Relaxed structures from a DFT study of an O vacancy near the interface of SiO2 on the polar faces of GaN

They can include metastable forms and reference structures, such as a clean host or a free molecule. Learned potentials proposed many of the starting structures, and made any amorphous part.

A periodic cell (Ga158H12N150O145Si66, charge +2), relaxed in HSE06:
531
Lattice="11.0371 11.4701 0 -11.9201 11.4701 0 0.483 -0.349 25.1699" pbc="T T T"
N -9.192 8.857 0.433
N -3.037 7.176 0.528
N -3.478 18.7 0.471
N -6.891 11.117 0.599
N 4.579 11.09 0.63
N -2.528 15.628 0.631
N -2.103 4.185 0.733
N 3.212 5.752 0.73
N -6.089 8.008 0.682
N 5.38 8.026 0.67
N 2.307 8.764 0.748
N 1.447 11.81 0.659
N -5.67 16.362 0.721
N 2.767 17.202 0.724
N -0.331 17.943 0.705
N 0.113 6.468 0.758
N -0.765 9.525 0.827
N -3.77 10.327 0.849
N -1.564 12.616 0.824
N 0.58 14.907 0.788
N 5.793 16.352 0.777
N -1.225 21.039 0.826
N -1.18 1.199 0.913
N 1.007 3.471 0.867
N 7.71 10.365 0.863
N -10.05 11.929 0.86
N -4.71 13.385 0.868
N 6.743 13.399 0.919
N -7.806 14.19 0.959
N 3.643 14.156 0.957
Ga -7.42 9.351 1.22
Ga -3.89 16.899 1.225
Ga -1.665 19.209 1.247
Ga -3.479 5.422 1.312
Ga -1.256 7.703 1.295
Ga -4.302 8.52 1.332
Ga 7.202 8.555 1.334
Ga -10.463 10.088 1.329
Ga -0.791 16.193 1.333
Ga 1.428 18.538 1.267
Ga 2.765 3.973 1.448
Ga -0.369 4.721 1.405
Ga 5.006 6.197 1.384
Ga 1.841 6.979 1.446
Ga 4.103 9.351 1.359
Ga 0.994 10.045 1.412
Ga -5.171 11.574 1.385
Ga 6.309 11.595 1.411
Ga 3.269 12.327 1.369
Ga -8.215 12.35 1.351
Ga 0.172 13.129 1.414
Ga -2.921 13.886 1.395
Ga 2.322 15.461 1.433
Ga 4.538 17.678 1.386
Ga 0.55 1.701 1.516
Ga -2.516 2.431 1.463
Ga -2.034 10.852 1.482
Ga 9.452 10.897 1.505
Ga 5.415 14.648 1.531
Ga -6.03 14.653 1.506
N -7.398 9.316 3.214
N -3.858 16.958 3.213
N 1.446 18.515 3.241
N -1.677 19.241 3.228
N -0.342 4.715 3.347
N -3.432 5.486 3.282
N 4.981 6.253 3.311
N -1.239 7.762 3.268
N -4.301 8.526 3.28
N 7.178 8.528 3.273
N 4.096 9.308 3.296
N 1.006 10.064 3.323
N -5.174 11.586 3.333
N 3.212 12.34 3.32
N -8.249 12.357 3.325
N 0.155 13.122 3.334
N -2.955 13.89 3.335
N -0.775 16.179 3.281
N 4.532 17.724 3.317
N 0.57 21.537 3.282
N 0.573 1.675 3.429
N 2.766 3.972 3.371
N 1.882 7.013 3.359
N -2.066 10.836 3.393
N 9.408 10.843 3.421
N 6.295 11.587 3.359
N 8.498 13.903 3.405
N -6.046 14.657 3.414
N 5.407 14.653 3.44
N 2.316 15.44 3.354
Ga -6.08 8.048 3.931
Ga -9.14 8.814 3.933
Ga -2.545 15.699 3.934
Ga 2.76 17.239 3.947
Ga -0.329 17.984 3.89
Ga -3.414 18.721 3.926
Ga 0.996 3.465 4.017
Ga -2.117 4.23 3.992
Ga 3.226 5.743 3.998
Ga 0.088 6.502 3.973
Ga -2.994 7.253 3.962
Ga 5.423 8.032 3.966
Ga 2.34 8.803 3.985
Ga -0.763 9.528 3.977
Ga -3.856 10.307 3.968
Ga 7.629 10.312 3.981
Ga -6.944 11.075 3.959
Ga 4.54 11.083 3.998
Ga -10.016 11.843 3.972
Ga 1.457 11.842 3.993
Ga -1.623 12.629 3.997
Ga 9.838 12.636 4.042
Ga -4.724 13.363 3.991
Ga 6.737 13.371 4.025
Ga -7.832 14.139 4.001
Ga 3.627 14.145 4.004
Ga 0.55 14.926 3.967
Ga -5.597 16.458 3.97
Ga 5.854 16.462 3.994
Ga -1.186 21.006 3.95
N 0.993 3.457 5.939
N -2.117 4.239 5.931
N 3.231 5.75 5.923
N 0.111 6.512 5.918
N -2.986 7.271 5.913
N -6.064 8.045 5.895
N 5.423 8.037 5.914
N -9.136 8.822 5.888
N 2.341 8.82 5.922
N -0.744 9.547 5.911
N -3.85 10.316 5.915
N 7.627 10.314 5.927
N -6.939 11.083 5.916
N 4.534 11.085 5.94
N -10.031 11.846 5.919
N 1.442 11.844 5.923
N -1.634 12.625 5.936
N -4.745 13.378 5.92
N -7.844 14.156 5.944
N 3.622 14.152 5.944
N 0.544 14.916 5.893
N -2.555 15.704 5.879
N -5.617 16.465 5.91
N 5.851 16.467 5.932
N 2.776 17.225 5.884
N -0.324 17.981 5.856
N -3.421 18.738 5.882
N -1.181 21.019 5.895
N 9.836 12.627 5.978
N 6.722 13.38 5.952
Ga 1.899 7.024 6.53
Ga -2.076 10.816 6.547
Ga -2.983 13.914 6.521
Ga -6.062 14.677 6.547
Ga 2.293 15.458 6.545
Ga -0.779 16.191 6.511
Ga 1.455 18.502 6.497
Ga -1.656 19.251 6.53
Ga 0.589 1.664 6.577
Ga 2.747 3.977 6.574
Ga -0.342 4.716 6.56
Ga -3.438 5.502 6.608
Ga 4.988 6.256 6.591
Ga -1.227 7.784 6.565
Ga -4.304 8.543 6.578
Ga 7.189 8.537 6.579
Ga -7.375 9.306 6.575
Ga 4.109 9.302 6.593
Ga 1.001 10.073 6.594
Ga 9.409 10.811 6.551
Ga -5.171 11.594 6.562
Ga 6.31 11.593 6.579
Ga -8.273 12.355 6.557
Ga 3.199 12.359 6.569
Ga 0.141 13.139 6.567
Ga 8.489 13.916 6.552
Ga 5.404 14.682 6.56
Ga -3.867 16.969 6.579
Ga 4.529 17.737 6.576
Ga 0.566 21.545 6.575
N 1.921 7.035 8.447
N -3.005 13.917 8.444
N -0.786 16.176 8.45
N 1.477 18.509 8.42
N 0.599 1.663 8.526
N 2.711 3.998 8.505
N -0.348 4.706 8.493
N 4.988 6.261 8.542
N -1.227 7.793 8.506
N 7.194 8.547 8.534
N -4.292 8.553 8.536
N -7.359 9.311 8.545
N -2.055 10.806 8.488
N 9.428 10.803 8.494
N -5.163 11.603 8.514
N 6.315 11.6 8.525
N -8.283 12.364 8.503
N 3.19 12.363 8.507
N 0.154 13.133 8.511
N 8.473 13.922 8.472
N -6.08 14.688 8.488
N 5.391 14.697 8.5
N 2.262 15.476 8.479
N -3.89 16.971 8.535
N 4.536 17.74 8.533
N -1.665 19.261 8.479
N 0.566 21.557 8.544
N -3.456 5.506 8.564
N 4.122 9.305 8.555
N 1.006 10.084 8.556
Ga 0.149 6.513 9.014
Ga -1.662 12.638 9.01
Ga 9.819 12.637 9.018
Ga 3.594 14.197 9.048
Ga -0.291 17.982 8.988
Ga -2.119 4.218 9.149
Ga -6.939 11.127 9.127
Ga 4.538 11.124 9.126
Ga -4.76 13.411 9.124
Ga 6.713 13.415 9.126
Ga -7.872 14.189 9.064
Ga -2.551 15.684 9.114
Ga 1.883 20.259 9.133
Ga 0.967 3.451 9.202
Ga 3.21 5.761 9.184
Ga -2.981 7.282 9.212
Ga -6.027 8.022 9.212
Ga 5.459 8.016 9.213
Ga 2.327 8.787 9.151
Ga -0.744 9.54 9.214
Ga -3.815 10.337 9.169
Ga 7.67 10.333 9.168
Ga -10.02 11.861 9.228
Ga 1.452 11.861 9.226
Ga 0.524 14.924 9.18
Ga -5.652 16.44 9.233
Ga 5.812 16.456 9.245
Ga 2.762 17.237 9.172
Ga -3.412 18.743 9.195
Ga -1.179 21.006 9.205
N 0.212 6.521 10.874
N -1.697 12.653 10.88
N 9.783 12.654 10.891
N -7.937 14.225 10.944
N 3.529 14.233 10.924
N -0.228 17.986 10.85
N -2.567 15.675 11.046
N -2.137 4.214 11.088
N 3.223 5.76 11.101
N 2.37 8.796 11.093
N -3.746 10.369 11.114
N 7.736 10.366 11.109
N -6.951 11.148 11.11
N 4.523 11.148 11.103
N -4.8 13.423 11.07
N 6.674 13.43 11.064
N 2.775 17.234 11.095
N 1.923 20.268 11.075
N 0.883 3.43 11.217
N -2.981 7.279 11.18
N 5.48 8.047 11.224
N -6.003 8.054 11.231
N -0.7 9.491 11.245
N 0.445 14.895 11.194
N -5.696 16.411 11.231
N -3.416 18.735 11.17
N -1.136 20.954 11.243
N -10 11.88 11.273
N 1.476 11.876 11.267
N 5.766 16.438 11.253
Ga -7.364 9.339 11.47
Ga 4.124 9.334 11.483
Ga -0.387 4.849 11.621
Ga -0.824 16.311 11.592
Ga 0.424 1.572 11.705
Ga -1.14 7.599 11.676
Ga -1.948 10.914 11.671
Ga 9.532 10.908 11.676
Ga -5.128 11.63 11.699
Ga 6.351 11.635 11.678
Ga -8.182 12.517 11.736
Ga 3.291 12.521 11.692
Ga -0.02 13.043 11.702
Ga -3.004 13.889 11.65
Ga 8.468 13.885 11.658
Ga -6.206 14.583 11.723
Ga 5.269 14.605 11.699
Ga -1.576 19.061 11.661
Ga 2.709 3.994 11.788
Ga -3.472 5.463 11.789
Ga 1.888 6.995 11.783
Ga 2.261 15.467 11.781
Ga -3.901 16.912 11.765
Ga 1.441 18.469 11.77
Ga 4.924 6.247 11.934
Ga -4.216 8.626 11.898
Ga 7.267 8.618 11.881
Ga 1.085 10.035 11.904
Ga 0.651 21.506 11.903
Ga 4.455 17.743 11.968
O -1.294 17.516 13.041
O -0.87 6.082 13.061
O -0.934 11.844 13.164
O 10.505 11.815 13.18
O -7.062 13.524 13.208
O 4.455 13.632 13.176
H 2.711 3.921 13.315
H 1.649 6.912 13.292
H 2.253 15.408 13.312
H 1.213 18.424 13.283
O 6.191 11.306 13.412
O -5.249 11.354 13.448
O -2.946 13.502 13.417
O 8.484 13.472 13.419
O -3.316 5.403 13.586
O -9.958 9.819 13.639
O -3.719 16.749 13.551
O -4.072 8.979 13.686
O 7.401 8.954 13.67
O 1.44 9.755 13.65
O 4.868 6.25 13.758
O 4.308 17.875 13.793
Si -2.068 12.438 14.237
Si 9.371 12.419 14.245
Si -2.31 17.058 14.239
Si -1.886 5.633 14.263
Si -4.377 10.405 14.402
Si 7.066 10.373 14.38
O 3.345 8.116 14.65
O -2.937 11.149 14.717
O 8.484 11.142 14.732
Si 2.456 9.458 14.843
Si -6.982 13.91 14.811
Si 4.544 14.015 14.767
O -1.367 4.279 14.944
Si -9.097 9.515 14.947
O 3.526 10.694 14.862
O -5.857 15.095 14.866
O 5.615 15.245 14.868
O 2.663 19.545 14.936
Si 3.979 6.671 15.034
O -7.897 10.614 14.996
O -1.747 15.759 14.991
Si 3.458 18.159 15.136
O -2.321 18.326 15.247
O 2.807 5.548 15.276
O -1.821 6.853 15.329
O -8.418 14.441 15.332
O 3.093 14.425 15.347
O 2.358 16.967 15.362
O -0.912 1.713 15.454
O -1.326 13.178 15.463
O 0.959 3.548 15.625
O 5.075 12.75 15.591
O -5.318 10.303 15.731
O 6.068 10.277 15.672
O 0.551 14.97 15.74
Si 4.737 11.189 15.83
O -6.536 12.686 15.755
Si -0.602 3.241 15.912
Si 2.464 4.084 15.884
Si -6.715 11.089 15.996
Si -1.022 14.695 15.957
Si 2.058 15.502 15.97
O -4.567 17.333 16.007
O -4.102 5.961 16.083
Si -5.158 15.806 16.143
O 1.686 9.282 16.241
Si 6.337 15.898 16.166
O 1.038 21.084 16.27
Si -3.424 18.442 16.407
O 4.779 6.83 16.475
Si -2.899 7.003 16.511
O -6.722 6.82 16.552
O 8.151 8.545 16.634
O -4.032 14.805 16.709
O 7.462 14.875 16.695
O -3.1 8.592 16.812
O -1.479 21.381 16.829
O -0.754 9.87 16.874
O 4.155 11.1 17.325
O -6.328 15.954 17.262
O 5.182 15.972 17.306
O -1.138 3.393 17.455
O 2.538 4.196 17.471
Si 0.653 9.283 17.452
Si 8.964 9.688 17.462
O -7.19 10.791 17.513
O -1.589 14.826 17.488
Si -0.005 21.093 17.469
Si -2.218 9.732 17.572
O 2.202 15.575 17.561
O -3.165 11.03 17.733
O 8.021 10.99 17.656
Si 5.251 5.982 17.795
O -2.831 17.975 17.838
O -2.359 6.469 17.938
Si 4.802 17.448 17.87
Si -2.668 3.26 18.033
O 0.473 7.788 18.101
Si -3.124 14.713 18.051
O 0.037 19.672 18.268
O -10.621 10.814 18.495
O 6.572 6.469 18.643
O -4.906 6.46 18.718
O 1.31 10.173 18.664
O 4.028 5.885 18.845
O -3.404 13.345 18.846
O 8.102 13.326 18.766
Si 2.782 4.849 18.9
Si 4.348 11.516 18.856
Si 7.503 11.843 18.946
Si 2.269 16.383 18.936
O 3.597 17.316 18.937
O 9.335 9.259 18.987
Si -3.813 11.8 19.017
Si -3.818 17.485 19.027
O -3.138 4.38 19.127
Si -3.384 5.984 19.095
O -1.716 9.444 19.107
Si -6.957 11.224 19.051
O 5.9 11.866 19.107
O -3.582 15.882 19.087
O -5.388 11.58 19.18
O 0.972 17.318 19.167
O -7.802 12.575 19.347
O 3.407 12.788 19.259
O 1.48 5.665 19.403
Si 0.909 7.158 19.539
Si 0.493 18.811 19.561
O 3.815 10.2 19.665
O 3.096 3.609 19.853
Si 2.3 9.705 19.874
O -7.428 9.999 20.029
Si -10.749 11.359 20.013
O 2.354 15.215 20.043
O 2.107 8.12 20.102
O 1.666 1.424 20.167
Si -8.753 13.531 20.242
O 1.763 19.542 20.239
Si 9.387 10.175 20.326
O 8.098 11.147 20.294
O -3.154 11.191 20.378
Si 2.773 13.721 20.424
O -3.38 18.157 20.421
O -2.952 6.682 20.485
Si -1.875 10.233 20.513
O 10.672 11.149 20.466
O -0.312 7.1 20.617
O -0.75 18.659 20.615
Si -8.639 9.387 20.927
O -9.799 10.512 21.009
O -0.686 11.256 21.01
O 1.398 13.004 20.984
O 1.783 10.418 21.242
Si -2.212 18.904 21.25
Si -1.746 7.383 21.299
O -2.501 20.489 21.447
O -1.967 8.977 21.515
Si 0.785 11.626 21.505
O 3.889 13.875 21.578
O -8.09 13.64 21.709
O -6.494 11.598 22.348
O 4.93 11.571 22.374
O -8.271 8.967 22.464
O -1.819 6.766 22.824
Si -7.164 12.965 22.812
Si 4.515 13.051 22.792
O -2.336 18.299 22.783
O 0.768 11.744 23.237
O 5.542 8.963 23.327
O -5.792 8.953 23.408
O 5.038 4.963 23.483
O -1.789 13.702 23.481
O 4.469 15.923 23.543
O -0.91 16.164 23.477
O 0.681 19.113 23.5
O -1.721 2.277 23.633
O -0.402 4.614 23.577
O 2.328 5.028 23.558
O 6.941 6.624 23.641
O 1.353 7.651 23.617
O -6.093 13.898 23.589
O -3.564 15.698 23.558
O 1.875 16.468 23.586
O -3.075 4.544 23.707
O -4.562 6.514 23.655
O 2.752 9.927 23.747
O 5.691 13.752 23.653
O 1.103 1.198 23.759
O 8.192 8.704 23.817
O -1.6 10.522 23.831
Ga -5.895 10.695 23.776
Ga 5.571 10.699 23.796
O 9.873 10.686 23.837
O -4.126 11.181 23.809
O 3.174 12.657 23.782
O 3.804 18.37 23.797
Si 1.828 20.18 23.778
Si -2.983 6.944 23.943
O 3.974 7.199 23.881
O -3.238 8.545 23.858
O -9.899 10.188 23.886
O 7.297 11.244 23.855
Ga -5.34 15.559 23.946
Ga 0.331 17.379 23.913
Si -3.421 18.61 23.919
Ga 0.774 5.899 23.98
O -8.237 12.43 23.962
Si -2.08 15.214 23.974
Ga 6.179 15.554 24.003
Ga -0.647 0.926 24.11
Si -1.676 3.804 24.09
Si 3.712 5.471 24.137
Si -5.773 7.551 24.084
Si 5.712 7.617 24.091
Si 2.193 11.431 24.103
Ga -1.072 12.207 24.074
Si 3.323 16.842 24.102
Si 2.654 8.353 24.18
Si -3.083 10.075 24.255
Si 8.419 10.215 24.274
Si -9.647 11.729 24.275
H 1.127 14.612 24.939
H 1.486 3.058 25.016
H -0.345 9.271 24.982
H -4.277 12.995 25.017
H -0.783 20.82 24.982
H 7.187 13.025 25.065
H 4.218 13.845 25.116
H -7.224 13.859 25.114
